Relaxed structures from a DFT study of Si on Nb's site at the top of the slip by 1/2[1-11] on (110) in Nb (Im-3m)

They can include metastable forms and reference structures, such as a clean host or a free molecule. Learned potentials proposed many of the starting structures, and made any amorphous part.

A guest at one site (Nb107Si), relaxed in r2SCAN with the slip held:
108
Lattice="7.6295 -5.3949 0 1.9074 10.7897 0 -1.4305 0 21.1812" pbc="T T T"
Nb 5.72 -4.044 1.079
Nb 1.915 -1.352 1.08
Nb 4.769 -1.352 1.088
Nb 7.622 -1.348 1.089
Nb 3.816 1.345 1.085
Nb 6.674 1.348 1.098
Nb 0.956 1.35 1.074
Nb 2.856 4.049 1.093
Nb 8.587 4.044 1.082
Nb 5.718 4.052 1.094
Nb 1.911 6.742 1.099
Nb 4.77 6.745 1.098
Nb 3.82 -2.702 3.441
Nb 6.686 -2.711 3.449
Nb 0.006 -0.001 3.404
Nb 2.864 -0.004 3.44
Nb 1.921 2.724 3.402
Nb 4.764 2.701 3.433
Nb 7.609 2.675 3.405
Nb 0.947 5.397 3.444
Nb 6.678 5.396 3.44
Nb 2.859 8.103 3.449
Nb 5.722 -0.021 3.452
Nb 3.808 5.416 3.453
Nb 0.998 1.351 5.719
Nb 8.546 4.041 5.712
Nb 5.768 -4.056 5.773
Nb 4.788 -1.361 5.78
Nb 7.648 -1.353 5.778
Nb 1.873 -1.344 5.775
Nb 3.836 1.346 5.751
Nb 6.676 1.353 5.779
Nb 2.85 4.049 5.774
Nb 5.693 4.052 5.753
Nb 1.884 6.749 5.779
Nb 4.753 6.753 5.787
Si -0.002 -0.017 7.88
Nb 6.707 5.45 8.048
Nb 6.758 -2.805 8.128
Nb 3.823 -2.699 8.084
Nb 2.833 -0.06 8.053
Nb 5.76 -0.017 8.139
Nb 1.906 2.619 8.114
Nb 4.764 2.707 8.092
Nb 7.633 2.781 8.11
Nb 3.766 5.426 8.137
Nb 2.791 8.191 8.123
Nb 0.946 5.398 8.152
Nb 1.356 0.031 10.397
Nb 8.169 5.378 10.399
Nb 5.246 -2.676 10.558
Nb 4.235 0.014 10.563
Nb 7.128 0.019 10.637
Nb 3.34 2.709 10.607
Nb 6.207 2.68 10.604
Nb 0.463 2.79 10.63
Nb 2.416 5.365 10.636
Nb 5.306 5.378 10.559
Nb 1.441 7.996 10.622
Nb 4.285 8.081 10.552
Nb 3.318 -1.344 12.895
Nb 6.177 -1.347 12.937
Nb -0.49 1.334 12.867
Nb 2.372 1.341 12.91
Nb 5.233 1.353 12.941
Nb 1.432 4.041 12.948
Nb 4.314 4.042 12.939
Nb 7.164 4.053 12.908
Nb 0.482 6.744 12.95
Nb 3.359 6.745 12.937
Nb 6.211 6.744 12.897
Nb 2.389 9.454 12.865
Nb 5.241 -2.7 15.225
Nb 1.421 0.006 15.216
Nb 4.279 0.005 15.235
Nb 0.477 2.695 15.236
Nb 5.26 5.392 15.235
Nb 8.113 5.393 15.213
Nb 1.431 8.093 15.237
Nb 4.286 8.098 15.225
Nb 7.145 -0.002 15.262
Nb 3.346 2.697 15.262
Nb 6.202 2.699 15.259
Nb 2.391 5.389 15.263
Nb 3.332 -1.344 17.572
Nb 6.19 -1.343 17.589
Nb -0.476 1.351 17.574
Nb 2.38 1.355 17.586
Nb 5.243 1.352 17.605
Nb 1.425 4.046 17.598
Nb 4.297 4.046 17.607
Nb 7.16 4.039 17.588
Nb 0.48 6.739 17.602
Nb 3.341 6.738 17.592
Nb 6.204 6.74 17.576
Nb 2.386 9.438 17.574
Nb 5.242 -2.697 19.911
Nb 1.43 0.002 19.913
Nb 4.283 -0.003 19.932
Nb 7.147 0.002 19.936
Nb 0.471 2.701 19.927
Nb 3.335 2.698 19.94
Nb 6.203 2.697 19.94
Nb 2.387 5.399 19.942
Nb 5.251 5.393 19.928
Nb 8.111 5.393 19.915
Nb 1.437 8.091 19.926
Nb 4.294 8.09 19.922

A guest at one site (Nb107Si), relaxed in r2SCAN with the slip held:
108
Lattice="7.6295 -5.3949 0 1.9074 10.7897 0 -1.4305 0 21.1812" pbc="T T T"
Nb 5.736 -4.051 1.113
Nb 4.768 -1.35 1.087
Nb 7.632 -1.357 1.104
Nb 1.907 -1.34 1.111
Nb 0.957 1.349 1.098
Nb 6.669 1.346 1.09
Nb 3.8 1.352 1.109
Nb 5.72 4.048 1.086
Nb 8.577 4.031 1.068
Nb 2.867 4.061 1.064
Nb 1.908 6.743 1.079
Nb 4.774 6.747 1.092
Nb 3.817 -2.697 3.45
Nb 0.007 0.004 3.439
Nb 5.719 -0.003 3.446
Nb 1.901 2.694 3.433
Nb 4.769 2.701 3.429
Nb 7.644 2.717 3.434
Nb 0.952 5.393 3.421
Nb 3.799 5.377 3.432
Nb 6.675 5.39 3.431
Nb 2.862 8.095 3.425
Nb 6.706 -2.721 3.469
Nb 2.832 0.025 3.471
Nb 7.627 -1.369 5.739
Nb 1.905 -1.327 5.739
Nb 4.769 -1.348 5.741
Nb 3.805 1.348 5.748
Si 0.959 1.357 5.726
Nb 6.701 1.368 5.736
Nb 2.821 3.988 5.747
Nb 5.722 4.047 5.736
Nb 1.909 6.741 5.735
Nb 4.744 6.722 5.738
Nb 5.733 -4.045 5.754
Nb 8.619 4.098 5.751
Nb 2.833 0.013 8.048
Nb 3.817 -2.681 8.055
Nb 6.703 -2.713 8.052
Nb 0.014 -0.022 8.062
Nb 5.723 -0.009 8.052
Nb 1.894 2.713 8.07
Nb 4.775 2.695 8.081
Nb 7.647 2.71 8.067
Nb 0.95 5.394 8.085
Nb 3.797 5.383 8.067
Nb 6.667 5.402 8.084
Nb 2.865 8.09 8.082
Nb 5.246 -2.699 10.566
Nb 1.421 -0.012 10.551
Nb 4.288 0.005 10.56
Nb 7.141 0.008 10.576
Nb 0.478 2.711 10.557
Nb 3.345 2.703 10.591
Nb 6.197 2.699 10.579
Nb 2.388 5.389 10.582
Nb 5.254 5.39 10.579
Nb 8.102 5.393 10.59
Nb 1.429 8.092 10.579
Nb 4.303 8.084 10.574
Nb 3.338 -1.346 12.919
Nb 6.195 -1.345 12.922
Nb 2.376 1.343 12.925
Nb 5.235 1.348 12.924
Nb -0.475 1.353 12.925
Nb 1.429 4.046 12.92
Nb 7.155 4.04 12.93
Nb 4.293 4.053 12.931
Nb 0.476 6.739 12.923
Nb 3.344 6.745 12.924
Nb 6.209 6.746 12.928
Nb 2.386 9.437 12.924
Nb 5.247 -2.696 15.246
Nb 1.431 -0.004 15.245
Nb 4.286 0.001 15.243
Nb 7.147 0.005 15.237
Nb 0.473 2.7 15.244
Nb 3.336 2.701 15.245
Nb 6.198 2.699 15.247
Nb 2.384 5.396 15.243
Nb 8.112 5.392 15.247
Nb 1.433 8.087 15.247
Nb 4.297 8.09 15.243
Nb 5.25 5.395 15.25
Nb 3.339 -1.348 17.6
Nb 6.198 -1.347 17.586
Nb -0.478 1.345 17.598
Nb 5.238 1.345 17.593
Nb 2.379 1.353 17.588
Nb 4.291 4.049 17.594
Nb 7.155 4.042 17.595
Nb 1.428 4.051 17.588
Nb 0.476 6.741 17.587
Nb 3.344 6.749 17.597
Nb 6.203 6.744 17.595
Nb 2.388 9.436 17.595
Nb 5.249 -2.7 19.939
Nb 1.432 0.001 19.938
Nb 4.288 0.001 19.936
Nb 7.146 -0.002 19.929
Nb 0.48 2.702 19.928
Nb 3.335 2.699 19.931
Nb 6.196 2.696 19.929
Nb 2.385 5.397 19.929
Nb 5.249 5.399 19.936
Nb 8.107 5.389 19.933
Nb 1.431 8.091 19.935
Nb 4.295 8.093 19.942

A guest at one site (Nb107Si), relaxed in r2SCAN with the slip held:
108
Lattice="7.6295 -5.3949 0 1.9074 10.7897 0 -1.4305 0 21.1812" pbc="T T T"
Nb 5.754 -4.065 1.123
Nb 4.767 -1.352 1.112
Nb 1.881 -1.335 1.124
Nb 7.63 -1.347 1.086
Nb 0.949 1.337 1.104
Nb 3.814 1.348 1.089
Nb 6.685 1.369 1.092
Nb 2.847 4.03 1.091
Nb 5.72 4.047 1.091
Nb 8.59 4.057 1.103
Nb 1.905 6.744 1.087
Nb 4.772 6.746 1.112
Nb 3.815 -2.698 3.419
Nb 6.691 -2.716 3.417
Si -0.004 -0.004 3.412
Nb 2.838 0.004 3.418
Nb 5.738 0.019 3.421
Nb 1.884 2.662 3.421
Nb 4.769 2.697 3.425
Nb 7.655 2.737 3.423
Nb 0.954 5.396 3.423
Nb 3.798 5.377 3.419
Nb 6.697 5.391 3.421
Nb 2.849 8.111 3.419
Nb 5.748 -4.064 5.696
Nb 4.777 -1.352 5.704
Nb 7.636 -1.355 5.734
Nb 1.88 -1.331 5.701
Nb 0.948 1.335 5.715
Nb 3.815 1.346 5.732
Nb 6.689 1.365 5.728
Nb 2.848 4.028 5.729
Nb 5.722 4.047 5.733
Nb 8.587 4.062 5.72
Nb 4.762 6.746 5.705
Nb 1.901 6.751 5.735
Nb 3.815 -2.697 8.063
Nb 6.689 -2.706 8.058
Nb 0.001 -0.001 8.069
Nb 2.854 -0.008 8.052
Nb 5.724 -0.012 8.068
Nb 1.922 2.7 8.098
Nb 4.769 2.697 8.08
Nb 7.614 2.697 8.098
Nb 0.953 5.396 8.082
Nb 3.815 5.407 8.067
Nb 6.683 5.403 8.05
Nb 2.845 8.097 8.058
Nb 5.241 -2.695 10.57
Nb 1.429 0.003 10.578
Nb 4.286 0.004 10.571
Nb 7.148 -0.002 10.583
Nb 0.469 2.697 10.583
Nb 3.34 2.701 10.588
Nb 6.201 2.692 10.586
Nb 2.39 5.394 10.581
Nb 5.251 5.392 10.571
Nb 8.103 5.393 10.577
Nb 1.44 8.092 10.585
Nb 4.293 8.092 10.565
Nb 3.335 -1.348 12.928
Nb 6.192 -1.346 12.927
Nb 2.38 1.349 12.928
Nb 5.244 1.349 12.928
Nb -0.482 1.35 12.93
Nb 1.43 4.046 12.931
Nb 4.293 4.048 12.93
Nb 7.158 4.045 12.932
Nb 0.481 6.739 12.932
Nb 3.344 6.743 12.927
Nb 6.198 6.744 12.928
Nb 2.389 9.439 12.928
Nb 5.241 -2.693 15.247
Nb 1.426 0.002 15.246
Nb 4.285 0.001 15.249
Nb 7.152 0.001 15.25
Nb 0.473 2.703 15.247
Nb 3.338 2.698 15.248
Nb 5.25 5.392 15.25
Nb 1.434 8.088 15.249
Nb 6.203 2.695 15.251
Nb 2.39 5.393 15.255
Nb 8.106 5.394 15.252
Nb 4.293 8.09 15.255
Nb 3.336 -1.348 17.603
Nb 6.192 -1.348 17.601
Nb 2.382 1.344 17.599
Nb -0.475 1.353 17.593
Nb 5.244 1.351 17.599
Nb 1.429 4.043 17.6
Nb 7.153 4.043 17.601
Nb 4.294 4.052 17.602
Nb 0.481 6.743 17.603
Nb 3.341 6.742 17.605
Nb 6.2 6.746 17.604
Nb 2.385 9.438 17.605
Nb 4.285 -0.002 19.946
Nb 7.147 0.002 19.93
Nb 0.483 2.706 19.914
Nb 3.335 2.699 19.928
Nb 6.19 2.691 19.915
Nb 2.386 5.398 19.946
Nb 8.111 5.395 19.942
Nb 4.294 8.089 19.939
Nb 5.253 -2.706 19.956
Nb 1.42 0 19.956
Nb 5.26 5.393 19.958
Nb 1.427 8.099 19.957

A guest at one site (Nb107Si), relaxed in r2SCAN with the slip held:
108
Lattice="7.6295 -5.3949 0 1.9074 10.7897 0 -1.4305 0 21.1812" pbc="T T T"
Nb 5.741 -4.045 1.08
Nb 7.641 -1.363 1.076
Nb 1.895 -1.334 1.078
Nb 4.768 -1.348 1.081
Nb 3.797 1.35 1.076
Si 0.955 1.351 1.092
Nb 6.693 1.369 1.081
Nb 2.832 4.004 1.081
Nb 5.723 4.046 1.078
Nb 8.612 4.086 1.081
Nb 1.907 6.741 1.078
Nb 4.751 6.722 1.08
Nb 3.814 -2.693 3.391
Nb 6.698 -2.714 3.378
Nb 0.004 0.01 3.398
Nb 2.834 0.019 3.377
Nb 5.721 -0.002 3.39
Nb 1.901 2.685 3.401
Nb 4.771 2.698 3.413
Nb 7.645 2.713 3.411
Nb 0.954 5.392 3.416
Nb 3.804 5.377 3.409
Nb 6.678 5.396 3.415
Nb 2.861 8.092 3.416
Nb 5.732 -4.048 5.711
Nb 7.63 -1.358 5.71
Nb 1.904 -1.34 5.712
Nb 4.767 -1.349 5.727
Nb 0.95 1.349 5.721
Nb 6.673 1.346 5.721
Nb 3.806 1.353 5.708
Nb 5.724 4.047 5.736
Nb 8.579 4.038 5.749
Nb 2.867 4.055 5.748
Nb 1.908 6.742 5.735
Nb 4.772 6.745 5.721
Nb 3.816 -2.694 8.076
Nb 6.68 -2.7 8.072
Nb 0.001 -0.008 8.08
Nb 2.86 0.003 8.07
Nb 5.716 -0.004 8.074
Nb 1.908 2.706 8.078
Nb 4.768 2.696 8.077
Nb 7.629 2.7 8.079
Nb 0.945 5.4 8.075
Nb 3.816 5.394 8.079
Nb 6.677 5.394 8.078
Nb 2.869 8.088 8.076
Nb 5.247 -2.695 10.581
Nb 1.432 -0.002 10.584
Nb 4.285 -0.001 10.583
Nb 7.149 0.003 10.58
Nb 0.472 2.701 10.584
Nb 3.337 2.697 10.583
Nb 6.197 2.698 10.584
Nb 2.386 5.394 10.581
Nb 5.251 5.394 10.585
Nb 8.11 5.395 10.588
Nb 1.431 8.091 10.583
Nb 4.295 8.088 10.582
Nb 3.337 -1.349 12.94
Nb 6.197 -1.347 12.932
Nb -0.477 1.35 12.94
Nb 5.239 1.346 12.933
Nb 2.38 1.35 12.931
Nb 1.43 4.049 12.929
Nb 4.292 4.047 12.932
Nb 7.155 4.043 12.934
Nb 0.476 6.742 12.93
Nb 3.343 6.746 12.934
Nb 6.203 6.743 12.933
Nb 2.386 9.439 12.933
Nb 5.248 -2.698 15.263
Nb 1.431 -0.002 15.261
Nb 4.29 0.001 15.258
Nb 7.146 0 15.255
Nb 0.48 2.703 15.253
Nb 3.336 2.698 15.255
Nb 6.197 2.699 15.253
Nb 2.384 5.395 15.252
Nb 5.248 5.399 15.257
Nb 8.107 5.39 15.257
Nb 1.432 8.089 15.257
Nb 4.294 8.09 15.26
Nb 6.204 -1.356 17.623
Nb 3.341 -1.35 17.603
Nb -0.472 1.347 17.61
Nb 2.37 1.349 17.624
Nb 5.237 1.349 17.609
Nb 4.289 4.047 17.594
Nb 7.146 4.035 17.582
Nb 1.435 4.056 17.579
Nb 0.474 6.744 17.592
Nb 3.341 6.746 17.608
Nb 6.215 6.741 17.624
Nb 2.382 9.449 17.622
Nb 7.153 0.001 19.93
Nb 3.337 2.699 19.932
Nb 6.208 2.717 19.94
Nb 2.37 5.379 19.938
Nb 5.244 5.395 19.934
Nb 1.428 8.094 19.93
Nb 5.273 -2.715 19.972
Nb 1.408 0.014 19.974
Nb 4.291 -0.002 19.96
Nb 0.471 2.683 19.954
Nb 8.116 5.407 19.952
Nb 4.293 8.093 19.961

A guest at one site (Nb107Si), relaxed in r2SCAN with the slip held:
108
Lattice="7.6295 -5.3949 0 1.9074 10.7897 0 -1.4305 0 21.1812" pbc="T T T"
Nb 5.724 -4.042 1.049
Nb 7.628 -1.353 1.044
Nb 4.742 -1.33 1.032
Nb 0.981 1.332 1.029
Nb 1.912 -1.337 1.054
Nb 3.81 1.337 1.056
Nb 6.679 1.347 1.073
Nb 2.86 4.047 1.074
Nb 5.708 4.025 1.068
Nb 8.58 4.046 1.074
Nb 4.768 6.744 1.076
Nb 1.921 6.763 1.068
Nb 3.809 -2.689 3.393
Nb 6.675 -2.698 3.41
Nb 0.012 -0.001 3.392
Nb 2.859 -0.001 3.403
Nb 5.71 0 3.39
Nb 1.911 2.691 3.391
Nb 4.775 2.706 3.431
Nb 7.631 2.696 3.422
Nb 0.95 5.392 3.405
Nb 3.816 5.396 3.42
Nb 6.681 5.397 3.407
Nb 2.856 8.085 3.433
Nb 5.723 -4.048 5.731
Nb 1.907 -1.35 5.734
Nb 4.767 -1.35 5.723
Nb 7.627 -1.348 5.726
Nb 6.674 1.345 5.73
Nb 0.952 1.351 5.725
Nb 3.814 1.351 5.731
Nb 2.859 4.047 5.73
Nb 5.723 4.045 5.734
Nb 8.585 4.048 5.735
Nb 1.909 6.745 5.736
Nb 4.775 6.745 5.733
Nb 3.817 -2.698 8.086
Nb 6.673 -2.696 8.077
Nb 0.006 -0.002 8.086
Nb 2.861 0.001 8.08
Nb 5.718 0.004 8.08
Nb 1.903 2.7 8.08
Nb 4.766 2.698 8.08
Nb 7.629 2.697 8.085
Nb 0.949 5.395 8.079
Nb 3.817 5.393 8.085
Nb 6.682 5.395 8.085
Nb 2.864 8.088 8.085
Nb 5.248 -2.698 10.593
Nb 1.43 -0.001 10.591
Nb 4.286 0.002 10.585
Nb 7.146 0 10.586
Nb 0.475 2.698 10.585
Nb 3.335 2.702 10.586
Nb 6.2 2.698 10.586
Nb 2.382 5.397 10.586
Nb 5.249 5.395 10.592
Nb 8.11 5.391 10.591
Nb 1.433 8.092 10.591
Nb 4.296 8.09 10.591
Nb 3.339 -1.351 12.946
Nb 6.198 -1.347 12.94
Nb 5.244 1.347 12.936
Nb -0.475 1.35 12.948
Nb 2.385 1.35 12.937
Nb 1.424 4.045 12.938
Nb 4.29 4.045 12.935
Nb 7.154 4.05 12.941
Nb 0.476 6.744 12.937
Nb 3.34 6.743 12.941
Nb 6.202 6.743 12.944
Nb 2.385 9.439 12.94
Nb 3.343 2.705 15.238
Nb 6.197 2.699 15.249
Nb 1.424 8.084 15.24
Nb 5.246 -2.697 15.261
Nb 1.432 0.001 15.268
Nb 4.28 0.001 15.278
Nb 7.148 -0.002 15.263
Nb 0.483 2.689 15.278
Nb 2.383 5.393 15.251
Nb 5.249 5.398 15.265
Nb 8.119 5.395 15.281
Nb 4.288 8.099 15.28
Nb 6.197 -1.353 17.622
Nb 3.311 -1.332 17.642
Nb -0.45 1.33 17.639
Nb 2.379 1.337 17.617
Nb 5.248 1.349 17.597
Nb 1.431 4.046 17.595
Nb 4.278 4.027 17.603
Nb 7.149 4.048 17.598
Nb 3.338 6.743 17.597
Nb 6.2 6.748 17.626
Nb 0.49 6.765 17.603
Nb 2.389 9.452 17.615
Nb 5.245 -2.697 19.926
Si 1.431 0 19.926
Nb 4.276 0.003 19.923
Nb 7.17 0.019 19.924
Nb 0.491 2.685 19.925
Nb 3.311 2.655 19.925
Nb 6.199 2.697 19.926
Nb 2.384 5.395 19.926
Nb 5.227 5.376 19.928
Nb 8.122 5.392 19.929
Nb 1.458 8.134 19.927
Nb 4.277 8.105 19.927
